Relaxed point defects in Sc2O3 (Ia-3)

Each is one defect in a periodic cell, named by the atoms that it adds and removes. Nearby atoms may have rearranged, and its site needn't be the most stable one. Unless it was free, the lattice is the bulk crystal's, which may come from another functional.

Ta in place of one Sc atom (O48Sc31Ta), loosely relaxed in r2SCAN:
80
Lattice="0 0 -9.8356 0 9.8356 0 9.8356 0 0" pbc="T T T"
Sc 4.896 0.016 -9.824
Sc 4.905 4.909 -9.833
Sc 9.822 4.943 -9.82
Sc 7.409 7.026 -9.802
O 3.441 1.228 -8.86
O 6.282 3.611 -8.889
O 1.41 6.245 -8.889
O 8.491 8.553 -8.892
O 8.879 1.402 -8.568
O 0.925 3.532 -8.559
O 1.345 9.057 -8.583
O 5.842 6.314 -8.54
O 6.184 0.928 -8.437
O 3.615 3.946 -8.447
O 8.538 5.839 -8.438
O 3.897 8.453 -8.427
Sc 4.878 2.426 -7.725
Sc 0.167 7.496 -7.657
Sc 2.089 4.895 -7.387
Sc 7.039 4.896 -7.388
Sc 7.727 9.824 -7.386
Ta 2.715 9.588 -7.199
Sc 9.811 2.468 -7.05
Sc 4.977 7.319 -6.992
O 1.34 0.955 -6.399
O 8.524 3.941 -6.312
O 3.612 5.861 -6.332
O 6.227 8.882 -6.303
O 3.911 1.253 -6.234
O 5.814 3.466 -6.199
O 0.854 6.176 -6.222
O 8.857 8.421 -6.206
O 8.474 1.264 -5.876
O 1.387 3.585 -5.861
O 6.319 6.172 -5.851
O 3.651 8.552 -5.776
Sc 2.35 7.073 -5.06
Sc 0.072 9.741 -4.988
Sc 5.004 0.013 -4.871
Sc 2.465 2.119 -4.897
Sc 7.377 2.78 -4.927
Sc 4.897 4.919 -4.907
Sc 9.824 4.875 -4.906
Sc 7.397 7.705 -4.908
O 3.519 3.62 -3.979
O 8.436 6.182 -3.967
O 6.345 1.283 -3.943
O 1.418 8.539 -3.929
O 0.961 1.388 -3.678
O 8.867 3.497 -3.629
O 1.284 5.854 -3.559
O 3.992 6.304 -3.635
O 5.883 8.437 -3.613
O 3.658 0.942 -3.52
O 6.197 3.97 -3.526
O 8.567 8.877 -3.535
Sc 4.923 2.466 -2.789
Sc 0.004 7.357 -2.809
Sc 2.119 0.004 -2.47
Sc 2.798 4.94 -2.484
Sc 7.713 4.911 -2.451
Sc 7.048 9.808 -2.438
Sc 0.004 2.471 -2.135
Sc 4.921 7.358 -2.115
O 8.533 0.966 -1.42
O 1.283 3.991 -1.402
O 6.205 5.85 -1.374
O 3.634 8.893 -1.373
O 5.834 1.378 -1.268
O 3.969 3.525 -1.288
O 8.892 6.315 -1.287
O 0.931 8.434 -1.297
O 1.38 1.3 -0.992
O 8.439 3.632 -0.937
O 3.523 6.21 -0.942
O 6.304 8.545 -0.903
Sc 9.802 0.022 -0.058
Sc 2.444 7.727 -0.053
Sc 7.368 2.12 -0.002
Sc 2.437 2.787 -0.006

Ta in place of one Sc atom (O48Sc31Ta, charge +1, atomic moments summing to 0.8 μB), loosely relaxed in r2SCAN:
80
Lattice="0 0 -9.8356 0 9.8356 0 9.8356 0 0" pbc="T T T"
Ta 0.002 0.002 -9.833
Sc 4.924 0.006 -9.831
Sc 7.354 2.139 -9.827
Sc 2.466 2.811 -9.818
Sc 0.004 4.924 -9.828
Sc 4.924 4.923 -9.83
Sc 2.495 7.713 -9.831
O 3.532 1.292 -8.896
O 6.316 3.641 -8.886
O 1.4 6.216 -8.884
O 8.483 8.587 -8.901
O 8.916 1.361 -8.578
O 0.938 3.531 -8.545
O 5.861 6.326 -8.544
O 3.963 8.448 -8.54
O 1.259 8.915 -8.474
O 6.215 0.951 -8.437
O 3.627 3.979 -8.442
O 8.553 5.886 -8.434
Sc 4.923 2.47 -7.715
Sc 0.007 7.354 -7.698
Sc 2.811 0.019 -7.368
Sc 2.118 4.923 -7.367
Sc 7.032 4.935 -7.366
Sc 7.712 0.005 -7.342
Sc 0.017 2.469 -7.025
Sc 4.913 7.378 -7.018
O 1.291 0.94 -6.304
O 8.556 3.987 -6.312
O 3.631 5.863 -6.302
O 6.207 8.9 -6.305
O 3.978 1.395 -6.207
O 5.863 3.534 -6.203
O 0.948 6.317 -6.194
O 8.898 8.449 -6.202
O 8.448 1.295 -5.874
O 1.394 3.628 -5.857
O 6.313 6.216 -5.85
O 3.522 8.557 -5.85
Sc 0.007 0.005 -4.91
Sc 4.923 0.006 -4.912
Sc 2.469 2.12 -4.911
Sc 7.379 2.816 -4.922
Sc 0.005 4.924 -4.913
Sc 4.924 4.924 -4.913
Sc 2.47 7.033 -4.901
Sc 7.379 7.728 -4.912
O 6.326 1.291 -3.974
O 3.535 3.632 -3.972
O 8.452 6.219 -3.967
O 1.402 8.553 -3.949
O 0.95 1.401 -3.62
O 8.9 3.531 -3.629
O 3.985 6.312 -3.619
O 5.869 8.453 -3.617
O 3.641 0.95 -3.519
O 6.216 3.985 -3.523
O 1.292 5.862 -3.511
O 8.554 8.91 -3.519
Sc 4.936 2.469 -2.804
Sc 9.828 7.379 -2.803
Sc 2.137 0.01 -2.482
Sc 2.815 4.912 -2.457
Sc 7.729 4.925 -2.456
Sc 7.033 9.829 -2.456
Sc 0.004 2.496 -2.123
Sc 4.925 7.379 -2.108
O 8.586 0.936 -1.353
O 1.294 3.963 -1.387
O 6.218 5.869 -1.383
O 3.632 8.897 -1.389
O 5.886 1.401 -1.281
O 3.986 3.522 -1.279
O 8.911 6.317 -1.281
O 0.935 8.483 -1.249
O 1.36 1.258 -0.919
O 8.447 3.634 -0.939
O 3.531 6.207 -0.936
O 6.317 8.554 -0.925
Sc 7.381 7.033 -0.007

Ta in place of one Sc atom (O48Sc31Ta, charge -2, atomic moments summing to 1.5 μB), loosely relaxed in r2SCAN:
80
Lattice="0 0 -9.8356 0 9.8356 0 9.8356 0 0" pbc="T T T"
Sc 4.888 0.017 -9.799
Sc 4.903 4.928 -9.829
Sc 9.821 4.954 -9.827
Sc 7.404 7.033 -9.799
Sc 2.464 7.757 -9.834
O 3.526 1.315 -8.956
O 6.282 3.625 -8.898
O 1.399 6.245 -8.908
O 8.485 8.559 -8.899
O 8.861 1.432 -8.592
O 0.924 3.552 -8.574
O 1.319 9.061 -8.565
O 3.612 3.984 -8.451
O 5.847 6.319 -8.542
O 3.956 8.464 -8.466
O 6.2 0.942 -8.442
O 8.53 5.83 -8.447
Sc 4.864 2.411 -7.739
Sc 0.177 7.509 -7.641
Sc 7.735 0.007 -7.386
Sc 2.08 4.911 -7.383
Sc 7.016 4.916 -7.381
Sc 9.789 2.501 -7.062
Ta 2.616 9.512 -7.07
Sc 4.936 7.372 -6.994
O 1.259 1.084 -6.488
O 8.501 3.984 -6.294
O 3.61 5.838 -6.33
O 6.239 8.907 -6.313
O 3.946 1.278 -6.237
O 5.815 3.487 -6.204
O 0.822 6.175 -6.226
O 8.84 8.425 -6.216
O 8.445 1.282 -5.895
O 1.387 3.63 -5.858
O 6.31 6.194 -5.847
O 3.734 8.474 -5.632
Sc 2.343 7.098 -5.079
Sc 0.181 9.727 -5.07
Sc 2.46 2.084 -4.954
Sc 4.989 0.029 -4.898
Sc 7.373 2.788 -4.936
Sc 4.886 4.929 -4.916
Sc 9.828 4.885 -4.901
Sc 7.396 7.729 -4.909
O 3.514 3.621 -3.987
O 8.428 6.191 -3.963
O 6.355 1.297 -3.937
O 1.421 8.515 -3.873
O 0.962 1.381 -3.681
O 8.866 3.5 -3.63
O 1.276 5.853 -3.551
O 4.003 6.295 -3.618
O 5.898 8.447 -3.604
O 3.67 0.953 -3.502
O 6.2 3.983 -3.529
O 8.575 8.881 -3.539
Sc 4.92 2.469 -2.799
Sc 0.003 7.382 -2.804
Sc 2.124 0.008 -2.473
Sc 2.804 4.946 -2.496
Sc 7.713 4.919 -2.457
Sc 7.058 9.817 -2.453
Sc 0.014 2.463 -2.148
Sc 4.918 7.377 -2.115
O 8.544 0.974 -1.424
O 1.28 3.998 -1.417
O 6.205 5.857 -1.379
O 3.637 8.898 -1.376
O 5.851 1.389 -1.282
O 3.979 3.548 -1.299
O 8.885 6.322 -1.287
O 0.934 8.443 -1.278
O 1.385 1.312 -0.99
O 8.438 3.64 -0.95
O 3.52 6.223 -0.935
O 6.319 8.548 -0.915
Sc 9.814 0.029 -0.044
Sc 7.359 2.129 -0.016
Sc 2.454 2.806 -0.009

Ta in place of one Sc atom (O48Sc31Ta, charge -4), loosely relaxed in r2SCAN:
80
Lattice="0 0 -9.8356 0 9.8356 0 9.8356 0 0" pbc="T T T"
Sc 4.902 0.045 -9.821
Sc 4.901 4.932 -9.831
Sc 9.795 4.955 -9.827
Sc 7.396 7.034 -9.781
Sc 2.502 7.778 -9.714
O 3.58 1.394 -9.032
O 1.327 6.233 -8.979
O 6.284 3.634 -8.9
O 8.496 8.555 -8.898
O 8.855 1.443 -8.606
O 0.915 3.563 -8.586
O 1.332 9.129 -8.555
O 3.603 4.017 -8.458
O 8.482 5.798 -8.463
O 5.816 6.318 -8.541
O 4.074 8.601 -8.465
O 6.221 0.968 -8.447
Sc 4.86 2.412 -7.756
Sc 0.246 7.553 -7.608
Sc 7.735 0.004 -7.38
Sc 6.988 4.93 -7.365
Sc 2.069 4.96 -7.397
Sc 9.789 2.51 -7.072
Sc 4.84 7.379 -6.997
Ta 2.605 9.494 -7.021
O 1.254 1.107 -6.588
O 3.979 1.258 -6.266
O 8.482 3.99 -6.288
O 3.608 5.736 -6.263
O 6.232 8.912 -6.314
O 5.811 3.476 -6.199
O 0.773 6.163 -6.227
O 8.832 8.423 -6.217
O 8.442 1.285 -5.909
O 1.384 3.637 -5.876
O 6.296 6.196 -5.832
O 3.756 8.422 -5.554
Sc 2.318 7.092 -5.105
Sc 0.269 9.706 -5.102
Sc 2.449 2.023 -4.996
Sc 4.971 0.016 -4.899
Sc 7.374 2.776 -4.943
Sc 4.88 4.923 -4.896
Sc 9.83 4.868 -4.901
Sc 7.394 7.733 -4.922
O 3.502 3.605 -3.974
O 8.422 6.182 -3.961
O 6.359 1.286 -3.945
O 1.416 8.454 -3.822
O 0.957 1.374 -3.68
O 8.861 3.487 -3.636
O 4.012 6.279 -3.581
O 5.908 8.441 -3.594
O 3.687 0.944 -3.475
O 6.206 3.964 -3.521
O 1.264 5.822 -3.546
O 8.577 8.865 -3.528
Sc 4.911 2.466 -2.807
Sc 0.001 7.379 -2.785
Sc 2.803 4.947 -2.494
Sc 7.706 4.917 -2.464
Sc 2.129 9.82 -2.483
Sc 7.071 9.813 -2.465
Sc 0.021 2.448 -2.159
Sc 4.907 7.386 -2.103
O 8.554 0.97 -1.431
O 1.267 3.996 -1.431
O 6.203 5.86 -1.379
O 3.645 8.899 -1.368
O 5.886 1.418 -1.301
O 3.978 3.558 -1.305
O 8.857 6.319 -1.283
O 0.941 8.431 -1.253
O 1.397 1.314 -0.998
O 8.424 3.637 -0.974
O 3.526 6.232 -0.9
O 6.333 8.555 -0.917
Sc 9.832 0.022 -0.045
Sc 7.365 2.135 -0.021
Sc 2.444 2.832 -0.017

Ta in place of one Sc atom (O48Sc31Ta, charge -3, atomic moments summing to 0.8 μB), loosely relaxed in r2SCAN:
80
Lattice="0 0 -9.8356 0 9.8356 0 9.8356 0 0" pbc="T T T"
Sc 4.902 0.037 -9.818
Sc 4.904 4.919 -9.831
Sc 9.798 4.939 -9.823
Sc 7.395 7.024 -9.786
Sc 2.496 7.754 -9.737
O 3.578 1.38 -9.027
O 1.335 6.219 -8.975
O 6.282 3.618 -8.897
O 8.491 8.546 -8.899
O 8.867 1.418 -8.591
O 0.918 3.544 -8.571
O 1.322 9.104 -8.554
O 3.605 4.004 -8.454
O 8.491 5.799 -8.455
O 5.818 6.305 -8.538
O 4.061 8.573 -8.473
O 6.218 0.953 -8.44
Sc 4.859 2.405 -7.747
Sc 0.221 7.517 -7.621
Sc 2.075 4.948 -7.396
Sc 6.997 4.912 -7.369
Sc 7.728 9.82 -7.383
Sc 9.802 2.48 -7.061
Ta 2.608 9.463 -7.063
Sc 4.847 7.353 -7
O 1.273 1.063 -6.481
O 3.949 1.245 -6.254
O 8.495 3.96 -6.297
O 3.606 5.737 -6.26
O 6.228 8.889 -6.318
O 5.812 3.464 -6.195
O 0.775 6.148 -6.231
O 8.826 8.405 -6.214
O 8.447 1.266 -5.898
O 1.385 3.615 -5.864
O 6.296 6.18 -5.839
O 3.732 8.449 -5.581
Sc 2.311 7.094 -5.117
Sc 0.194 9.698 -5.072
Sc 2.464 2.064 -4.962
Sc 4.993 0.009 -4.909
Sc 7.374 2.768 -4.939
Sc 4.886 4.92 -4.892
Sc 9.827 4.86 -4.898
Sc 7.388 7.709 -4.918
O 3.506 3.603 -3.973
O 8.423 6.17 -3.959
O 6.356 1.28 -3.944
O 1.415 8.489 -3.844
O 0.972 1.365 -3.679
O 8.865 3.477 -3.632
O 1.268 5.831 -3.553
O 4.017 6.276 -3.581
O 5.903 8.435 -3.601
O 3.672 0.938 -3.504
O 6.205 3.953 -3.515
O 8.575 8.856 -3.53
Sc 4.916 2.456 -2.8
Sc 0.007 7.367 -2.787
Sc 7.708 4.906 -2.457
Sc 2.803 4.95 -2.489
Sc 2.129 9.815 -2.46
Sc 7.067 9.804 -2.462
Sc 0.02 2.446 -2.153
Sc 4.913 7.376 -2.103
O 8.553 0.959 -1.428
O 1.269 3.989 -1.428
O 6.205 5.85 -1.376
O 3.644 8.893 -1.368
O 5.882 1.405 -1.298
O 3.978 3.551 -1.307
O 8.865 6.31 -1.283
O 0.943 8.425 -1.258
O 1.389 1.306 -0.99
O 8.429 3.622 -0.964
O 3.526 6.224 -0.903
O 6.334 8.548 -0.92
Sc 9.822 0.01 -0.049
Sc 7.366 2.121 -0.012
Sc 2.448 2.823 -0.015

Ta in place of one Sc atom (O48Sc31Ta, charge -1, atomic moments summing to 0.7 μB), loosely relaxed in r2SCAN:
80
Lattice="0 0 -9.8356 0 9.8356 0 9.8356 0 0" pbc="T T T"
Sc 4.892 0.014 -9.809
Sc 4.906 4.911 -9.83
Sc 9.821 4.942 -9.82
Sc 7.406 7.022 -9.798
O 3.508 1.288 -8.939
O 6.278 3.609 -8.891
O 1.406 6.239 -8.903
O 8.491 8.548 -8.895
O 8.879 1.403 -8.575
O 0.924 3.535 -8.561
O 1.327 9.058 -8.572
O 5.843 6.308 -8.536
O 3.948 8.455 -8.462
O 6.197 0.93 -8.437
O 3.613 3.966 -8.446
O 8.529 5.821 -8.442
Sc 4.863 2.405 -7.73
Sc 0.173 7.489 -7.644
Sc 2.082 4.898 -7.384
Sc 7.025 4.896 -7.383
Sc 7.728 9.822 -7.384
Ta 2.63 9.497 -7.149
Sc 9.806 2.471 -7.048
Sc 4.945 7.336 -6.995
O 1.302 1.02 -6.401
O 8.514 3.951 -6.303
O 3.607 5.843 -6.326
O 6.229 8.884 -6.31
O 3.913 1.235 -6.239
O 5.809 3.466 -6.198
O 0.828 6.163 -6.225
O 8.842 8.411 -6.21
O 8.457 1.264 -5.886
O 1.387 3.604 -5.851
O 6.31 6.175 -5.85
O 3.684 8.524 -5.694
Sc 2.335 7.092 -5.082
Sc 0.131 9.724 -5.035
Sc 4.995 0.021 -4.891
Sc 2.467 2.114 -4.917
Sc 7.374 2.776 -4.931
Sc 4.893 4.923 -4.908
Sc 9.821 4.874 -4.899
Sc 7.393 7.71 -4.907
O 3.519 3.619 -3.983
O 8.428 6.18 -3.962
O 6.35 1.288 -3.938
O 1.421 8.53 -3.891
O 0.972 1.387 -3.675
O 8.864 3.492 -3.627
O 1.279 5.855 -3.558
O 4.001 6.297 -3.622
O 5.89 8.441 -3.611
O 3.662 0.952 -3.515
O 6.199 3.973 -3.525
O 8.568 8.87 -3.533
Sc 4.928 2.464 -2.789
Sc 0.002 7.367 -2.804
Sc 2.123 0.007 -2.465
Sc 2.801 4.944 -2.492
Sc 7.712 4.909 -2.45
Sc 7.053 9.808 -2.447
Sc 0.01 2.465 -2.139
Sc 4.926 7.367 -2.116
O 8.539 0.965 -1.421
O 1.281 3.994 -1.411
O 6.206 5.848 -1.374
O 3.637 8.892 -1.379
O 5.851 1.384 -1.274
O 3.975 3.539 -1.296
O 8.89 6.313 -1.285
O 0.937 8.433 -1.282
O 1.377 1.303 -0.986
O 8.44 3.63 -0.939
O 3.523 6.213 -0.939
O 6.32 8.542 -0.913
Sc 9.799 0.02 -0.06
Sc 7.364 2.12 -0.004
Sc 2.449 2.795 -0.007
Sc 2.464 7.732 -0.03

Ta in place of one Sc atom (O96Sc63Ta, charge +2), relaxed in r2SCAN:
160
Lattice="-9.8356 -9.8356 0 -9.8356 0 -9.8356 0 -9.8356 -9.8356" pbc="T T T"
O -11.19 -11.123 -18.73
O -13.814 -13.362 -18.383
O -16.043 -15.727 -18.282
Sc -12.644 -14.747 -17.209
Sc -11.94 -9.834 -17.212
Sc -14.758 -12.293 -16.865
Sc -9.86 -7.347 -16.876
O -8.475 -8.97 -16.216
O -15.732 -18.338 -16.094
O -16.043 -13.823 -16.15
O -13.457 -10.778 -16.15
O -13.831 -16.168 -16.039
O -10.767 -11.231 -16.04
O -18.285 -16.077 -15.703
O -13.361 -13.473 -15.691
O -11.188 -8.545 -15.694
Sc -12.284 -16.862 -14.751
Sc -17.216 -12.645 -14.756
Sc -12.301 -11.953 -14.756
Sc -14.706 -19.664 -14.707
Sc -14.755 -14.745 -14.749
Sc -9.858 -9.86 -14.731
Sc -7.378 -7.708 -14.716
Sc -9.834 -4.917 -14.749
O -13.362 -18.389 -13.821
O -16.151 -16.049 -13.816
O -11.228 -13.465 -13.813
O -8.43 -11.127 -13.825
O -13.352 -8.547 -13.818
O -10.775 -16.15 -13.464
O -15.694 -13.364 -13.464
O -13.807 -11.231 -13.464
O -8.89 -8.441 -13.496
O -10.773 -6.312 -13.468
O -13.466 -15.699 -13.36
O -18.384 -13.819 -13.36
O -8.544 -13.819 -13.362
O -11.115 -10.774 -13.363
O -6.2 -8.898 -13.378
Sc -14.746 -17.205 -12.632
Sc -9.835 -12.303 -12.639
Sc -16.866 -14.753 -12.294
Sc -11.947 -14.753 -12.295
Sc -12.638 -9.829 -12.31
Sc -7.721 -9.841 -12.286
Sc -2.802 -9.842 -12.279
Sc -11.942 -4.917 -12.294
Sc -9.834 -17.203 -11.951
Sc -14.746 -12.301 -11.957
Sc -4.919 -12.297 -11.934
Sc -9.835 -7.373 -11.948
O -11.115 -18.731 -11.226
O -8.543 -15.689 -11.226
O -13.467 -13.809 -11.23
O -16.034 -10.773 -11.212
O -6.202 -10.771 -11.231
O -11.127 -8.892 -11.236
O -8.547 -5.853 -11.228
O -10.775 -13.355 -11.125
O -18.725 -11.23 -11.094
O -8.894 -11.227 -11.131
O -13.823 -8.444 -11.122
O -3.97 -8.44 -11.126
O -5.857 -6.307 -11.125
O -10.773 -3.522 -11.12
O -11.227 -16.04 -10.776
O -16.151 -13.457 -10.772
O -6.308 -13.467 -10.773
O -13.362 -11.117 -10.769
O -3.516 -11.124 -10.771
O -8.441 -8.545 -10.788
O -11.225 -6.205 -10.774
Sc -9.858 -19.645 -9.858
Sc -7.408 -16.833 -9.857
Sc -17.214 -11.963 -9.873
Sc -14.706 -9.842 -9.882
Sc -9.844 -14.742 -9.836
Sc -12.285 -12.644 -9.838
Sc -7.377 -11.942 -9.832
Sc -9.835 -9.836 -9.838
Sc -4.918 -9.832 -9.829
Sc -12.279 -7.723 -9.841
Sc -2.465 -7.717 -9.834
Sc -7.379 -7.026 -9.833
Sc -9.834 -4.918 -9.84
Sc -4.919 -4.925 -9.84
Sc -12.293 -2.808 -9.836
O -8.441 -13.467 -8.895
O -11.236 -11.12 -8.897
O -6.311 -8.543 -8.897
O -13.356 -6.207 -8.893
O -3.526 -6.197 -8.899
O -8.45 -3.594 -8.886
O -16.234 -8.615 -8.8
O -8.903 -16.142 -8.553
O -13.833 -13.338 -8.551
O -15.731 -11.168 -8.495
O -5.857 -11.227 -8.548
O -10.785 -8.442 -8.547
O -0.932 -8.439 -8.549
O -8.898 -6.301 -8.546
O -11.133 -13.809 -8.446
O -8.55 -10.774 -8.445
O -13.492 -8.895 -8.447
O -3.623 -8.892 -8.439
O -6.207 -5.846 -8.439
O -11.124 -3.976 -8.431
O -8.475 -0.867 -8.374
Sc -9.836 -12.291 -7.727
Sc -4.922 -7.377 -7.725
Sc -14.717 -7.336 -7.73
Sc -9.86 -2.488 -7.713
Sc -7.727 -14.751 -7.378
Ta -16.843 -9.835 -7.377
Sc -11.949 -9.834 -7.377
Sc -7.028 -9.835 -7.377
Sc -7.727 -4.92 -7.376
Sc -2.809 -4.923 -7.381
Sc -9.835 -7.379 -7.027
Sc -4.881 -2.499 -7.023
O -13.492 -10.776 -6.306
O -8.55 -8.897 -6.309
O -11.132 -5.859 -6.309
O -1.287 -5.857 -6.324
O -6.208 -3.943 -6.306
O -8.899 -13.37 -6.208
O -10.785 -11.227 -6.206
O -5.856 -8.442 -6.205
O -3.977 -6.308 -6.207
O -8.903 -3.53 -6.201
O -6.399 -1.219 -5.954
O -6.312 -11.127 -5.856
O -11.235 -8.55 -5.857
O -8.44 -6.204 -5.858
O -3.52 -3.627 -5.862
Sc -12.279 -11.947 -4.914
Sc -9.835 -9.834 -4.916
Sc -4.918 -9.838 -4.925
Sc -7.377 -7.728 -4.921
Sc -2.457 -7.026 -4.917
Sc -9.844 -4.929 -4.918
Sc -4.915 -4.923 -4.914
Sc -7.409 -2.838 -4.897
O -8.442 -11.127 -3.965
O -6.308 -6.202 -3.979
O -1.39 -3.629 -3.98
O -8.895 -8.444 -3.623
O -5.861 -3.511 -3.635
O -3.988 -1.392 -3.631
O -11.126 -10.778 -3.517
O -6.203 -8.899 -3.522
O -3.627 -5.854 -3.528
Sc -9.835 -12.297 -2.806
Sc -4.919 -7.373 -2.819
Sc -7.721 -9.831 -2.467
Sc -7.017 -4.917 -2.459
O -3.628 -3.982 -1.391
O -5.86 -6.324 -1.283
O -8.429 -8.545 -0.928
Sc -4.915 -4.912 -0.004

Ta in place of one Sc atom (O48Sc31Ta, charge +2), relaxed in HSE06:
80
Lattice="0 0 -9.8356 0 9.8356 0 9.8356 0 0" pbc="T T T"
O 6.308 3.635 -8.895
O 1.382 6.246 -8.884
O 8.483 8.548 -8.896
O 3.439 1.22 -8.795
O 8.89 1.394 -8.55
O 0.931 3.547 -8.552
O 6.189 0.947 -8.451
O 3.624 3.948 -8.451
O 5.84 6.326 -8.549
O 3.939 8.509 -8.494
O 8.536 5.866 -8.439
O 1.364 8.976 -8.378
Sc 4.951 2.499 -7.73
Sc 9.812 7.35 -7.712
Ta 2.83 -0.001 -7.38
Sc 7.73 -0.001 -7.379
Sc 2.109 4.918 -7.379
Sc 7.028 4.918 -7.379
Sc 9.812 2.485 -7.046
Sc 4.951 7.337 -7.028
O 1.365 0.86 -6.38
O 3.938 1.326 -6.264
O 8.536 3.97 -6.319
O 3.624 5.888 -6.307
O 6.189 8.889 -6.307
O 5.84 3.51 -6.209
O 0.93 6.289 -6.206
O 8.889 8.442 -6.208
O 3.438 8.615 -5.963
O 8.482 1.288 -5.863
O 1.382 3.591 -5.874
O 6.307 6.201 -5.863
Sc 4.966 0.005 -4.88
Sc 2.455 2.124 -4.888
Sc 7.387 2.808 -4.918
Sc 4.917 4.92 -4.912
Sc 9.826 4.905 -4.916
Sc 2.421 6.998 -4.902
Sc 7.383 7.713 -4.917
Sc 9.814 9.809 -4.896
O 6.311 1.284 -3.99
O 3.524 3.622 -3.985
O 8.45 6.207 -3.978
O 1.401 8.539 -3.976
O 0.948 1.388 -3.655
O 8.892 3.523 -3.631
O 3.969 6.316 -3.633
O 5.854 8.448 -3.629
O 3.636 0.935 -3.548
O 6.206 3.973 -3.534
O 1.292 5.849 -3.535
O 8.55 8.892 -3.528
Sc 4.919 2.469 -2.81
Sc 9.835 7.365 -2.801
Sc 2.118 0.001 -2.461
Sc 7.038 0 -2.461
Sc 2.811 4.918 -2.461
Sc 7.722 4.918 -2.461
Sc 9.834 2.471 -2.121
Sc 4.919 7.367 -2.112
O 8.55 0.943 -1.394
O 1.292 3.987 -1.387
O 6.207 5.863 -1.388
O 3.636 8.9 -1.375
O 5.853 1.389 -1.293
O 3.969 3.52 -1.289
O 8.891 6.312 -1.291
O 0.948 8.447 -1.268
O 1.4 1.298 -0.947
O 8.45 3.629 -0.944
O 3.524 6.214 -0.938
O 6.311 8.552 -0.933
Sc 9.814 0.028 -0.026
Sc 7.383 2.122 -0.005
Sc 2.422 2.838 -0.019
Sc 4.917 4.916 -0.011
Sc 9.827 4.931 -0.007
Sc 7.386 7.029 -0.004
Sc 2.456 7.714 -0.035
Sc 4.966 9.831 -0.042

Ta in place of one Sc atom (O48Sc31Ta, charge +1, atomic moments summing to 0.8 μB), relaxed in HSE06:
80
Lattice="0 0 -9.8356 0 9.8356 0 9.8356 0 0" pbc="T T T"
O 6.305 3.624 -8.898
O 1.383 6.214 -8.899
O 8.462 8.543 -8.903
O 3.428 1.24 -8.826
O 8.89 1.389 -8.55
O 0.929 3.534 -8.551
O 5.849 6.308 -8.551
O 3.962 8.426 -8.554
O 6.193 0.938 -8.454
O 3.622 3.951 -8.451
O 8.537 5.86 -8.447
O 1.339 8.911 -8.432
Sc 4.933 2.469 -7.721
Sc 9.826 7.362 -7.732
Sc 2.106 4.915 -7.382
Sc 7.023 4.915 -7.383
Ta 2.838 9.832 -7.382
Sc 7.729 9.833 -7.383
Sc 9.827 2.468 -7.034
Sc 4.934 7.36 -7.044
O 1.339 0.921 -6.336
O 8.537 3.971 -6.317
O 3.622 5.879 -6.315
O 6.194 8.892 -6.311
O 3.963 1.402 -6.211
O 5.849 3.523 -6.214
O 0.928 6.299 -6.214
O 8.891 8.442 -6.215
O 8.462 1.287 -5.864
O 1.383 3.617 -5.867
O 6.305 6.206 -5.868
O 3.428 8.589 -5.941
Sc 4.944 0.018 -4.915
Sc 2.452 2.121 -4.9
Sc 7.379 2.81 -4.923
Sc 4.915 4.921 -4.921
Sc 9.825 4.911 -4.923
Sc 2.427 7.001 -4.913
Sc 7.374 7.722 -4.924
Sc 9.822 9.823 -4.911
O 6.305 1.286 -3.991
O 3.525 3.628 -3.98
O 8.441 6.207 -3.984
O 1.39 8.537 -3.984
O 0.936 1.385 -3.638
O 8.891 3.524 -3.634
O 3.968 6.314 -3.637
O 5.844 8.452 -3.636
O 3.63 0.935 -3.54
O 6.204 3.974 -3.536
O 1.285 5.851 -3.536
O 8.541 8.896 -3.536
Sc 4.914 2.461 -2.813
Sc 9.827 7.371 -2.813
Sc 2.806 4.915 -2.465
Sc 7.722 4.915 -2.465
Sc 2.108 9.834 -2.466
Sc 7.022 9.833 -2.464
Sc 9.827 2.46 -2.117
Sc 4.914 7.37 -2.116
O 8.54 0.935 -1.393
O 1.285 3.98 -1.393
O 6.204 5.856 -1.394
O 3.629 8.896 -1.389
O 5.843 1.379 -1.292
O 3.967 3.516 -1.291
O 8.89 6.306 -1.296
O 0.936 8.446 -1.293
O 1.389 1.293 -0.947
O 8.44 3.622 -0.946
O 3.525 6.202 -0.949
O 6.304 8.544 -0.938
Sc 9.823 0.007 -0.018
Sc 7.375 2.108 -0.005
Sc 2.426 2.829 -0.016
Sc 4.915 4.909 -0.009
Sc 9.823 4.919 -0.007
Sc 7.379 7.019 -0.007
Sc 2.452 7.71 -0.031
Sc 4.943 9.812 -0.014
